Relaxed point defects in Ni15ZnGe4 (P4/mmm)

Each is one defect in a periodic cell, named by the atoms that it adds and removes. Nearby atoms may have rearranged, and its site needn't be the most stable one. Unless it was free, the lattice is the bulk crystal's, which may come from another functional.

One Zn vacancy (Ge32Ni120Zn7, net moment 23.5 μB), relaxed in r2SCAN:
159
Lattice="7.066 7.066 0 0 14.132 0 14.132 14.132 17.6771" pbc="T T T"
Ni 0.025 0.025 0
Ni 0.025 3.508 0
Ni 3.508 3.508 0
Zn 1.766 5.296 0
Zn 5.299 5.299 0
Ni 3.534 7.065 0
Zn 1.766 8.832 0
Zn 5.303 8.832 0
Ni 3.534 10.6 0
Zn 1.766 12.369 0
Zn 5.299 12.365 0
Ni 7.065 14.131 0
Ni 3.508 14.157 0
Zn 5.296 15.898 0
Ni 7.065 17.666 0
Ni 1.766 3.501 1.726
Ni 7.098 8.832 1.726
Ni 1.766 14.164 1.726
Ni 3.501 15.898 1.726
Ni 3.528 5.294 1.769
Ni 1.766 7.064 1.774
Ni 5.305 7.071 1.769
Ni 3.535 8.832 1.774
Ni 1.766 10.601 1.774
Ni 5.305 10.594 1.769
Ni 3.528 12.371 1.769
Ni 7.071 12.36 1.769
Ni 5.294 14.137 1.769
Ni 7.064 15.898 1.774
Ni 5.294 17.66 1.769
Ni 7.071 19.437 1.769
Ni 3.526 3.526 3.544
Ge 5.299 5.299 3.491
Ni 7.073 7.073 3.544
Ge 5.309 8.832 3.488
Ge 8.832 8.832 3.468
Ni 7.073 10.592 3.544
Ge 5.299 12.365 3.491
Ge 8.832 12.356 3.488
Ni 3.526 14.139 3.544
Ge 5.29 15.898 3.488
Ge 8.832 15.898 3.498
Ge 8.832 19.441 3.488
Ni 3.533 7.066 3.553
Ni 3.533 10.599 3.553
Ni 7.066 14.132 3.553
Ni 7.066 17.665 3.553
Ni 5.301 7.067 5.295
Ni 7.068 8.832 5.292
Ni 5.301 10.598 5.295
Ni 8.832 10.597 5.292
Ni 7.067 12.364 5.295
Ni 10.598 12.364 5.295
Ni 5.298 14.133 5.295
Ni 8.832 14.13 5.298
Ni 7.064 15.898 5.298
Ni 10.6 15.898 5.298
Ni 5.298 17.664 5.295
Ni 8.832 17.666 5.298
Ni 7.067 19.433 5.295
Ni 10.598 19.433 5.295
Ni 8.832 21.2 5.292
Ni 10.597 22.964 5.292
Ni 7.067 7.067 7.071
Ge 8.832 8.832 7.062
Ni 7.067 10.598 7.071
Ni 10.598 10.598 7.071
Ge 8.832 12.364 7.061
Ge 12.365 12.365 7.06
Ni 7.065 14.131 7.072
Ni 10.6 14.131 7.072
Ge 8.832 15.898 7.062
Ge 12.367 15.898 7.061
Ni 7.065 17.665 7.072
Ni 10.6 17.665 7.072
Ge 8.832 19.433 7.061
Ge 12.365 19.431 7.06
Ni 10.598 21.199 7.071
Ge 12.364 22.964 7.061
Ni 7.066 8.832 8.839
Ni 8.832 10.599 8.839
Ni 7.066 12.365 8.839
Ni 10.599 12.365 8.839
Ni 8.832 14.132 8.839
Ni 12.366 14.132 8.839
Ni 7.066 15.898 8.839
Ni 10.599 15.898 8.839
Ni 8.832 17.665 8.839
Ni 12.366 17.665 8.839
Ni 7.066 19.432 8.839
Ni 10.599 19.432 8.839
Ni 8.832 21.198 8.839
Ni 12.365 21.198 8.839
Ni 10.599 22.964 8.839
Ni 12.365 24.731 8.839
Ge 8.832 8.832 10.615
Ni 10.598 10.598 10.607
Ge 8.832 12.364 10.616
Ge 12.365 12.365 10.617
Ni 10.6 14.131 10.605
Ni 14.133 14.133 10.607
Ge 8.832 15.898 10.615
Ge 12.367 15.898 10.616
Ni 10.6 17.665 10.605
Ni 14.133 17.664 10.607
Ge 8.832 19.433 10.616
Ge 12.365 19.431 10.617
Ni 10.598 21.199 10.607
Ni 14.131 21.197 10.605
Ge 12.364 22.964 10.616
Ni 14.131 24.731 10.605
Ni 10.598 12.364 12.382
Ni 12.367 14.133 12.382
Ni 10.6 15.898 12.379
Ni 14.134 15.898 12.385
Ni 12.367 17.664 12.382
Ni 15.898 17.663 12.385
Ni 10.598 19.433 12.382
Ni 14.133 19.43 12.382
Ni 12.364 21.199 12.382
Ni 15.898 21.196 12.379
Ni 10.597 22.964 12.385
Ni 14.13 22.964 12.379
Ni 12.364 24.73 12.382
Ni 15.898 24.732 12.379
Ni 14.133 26.499 12.382
Ni 15.898 28.266 12.385
Ni 14.139 14.139 14.133
Ni 14.139 17.658 14.133
Ni 17.658 17.658 14.133
Ni 14.132 21.198 14.124
Ni 17.665 21.198 14.124
Ni 14.132 24.731 14.124
Ni 17.665 24.731 14.124
Ni 17.658 28.271 14.133
Ge 12.365 12.365 14.187
Ge 12.375 15.898 14.189
Ge 15.898 15.898 14.209
Ge 12.365 19.431 14.187
Ge 15.898 19.422 14.189
Ge 12.356 22.964 14.189
Ge 15.898 22.964 14.179
Ge 15.898 26.507 14.189
Ni 14.137 19.426 15.908
Ni 17.66 19.426 15.908
Ni 15.898 21.196 15.903
Ni 19.437 21.203 15.908
Ni 14.13 22.964 15.903
Ni 17.667 22.964 15.903
Ni 15.898 24.733 15.903
Ni 19.437 24.726 15.908
Ni 14.137 26.503 15.908
Ni 17.66 26.503 15.908
Ni 19.426 28.269 15.908
Ni 19.426 31.792 15.908
Ni 14.164 15.898 15.951
Ni 15.898 17.633 15.951
Ni 15.898 28.296 15.951
Ni 17.633 30.03 15.951
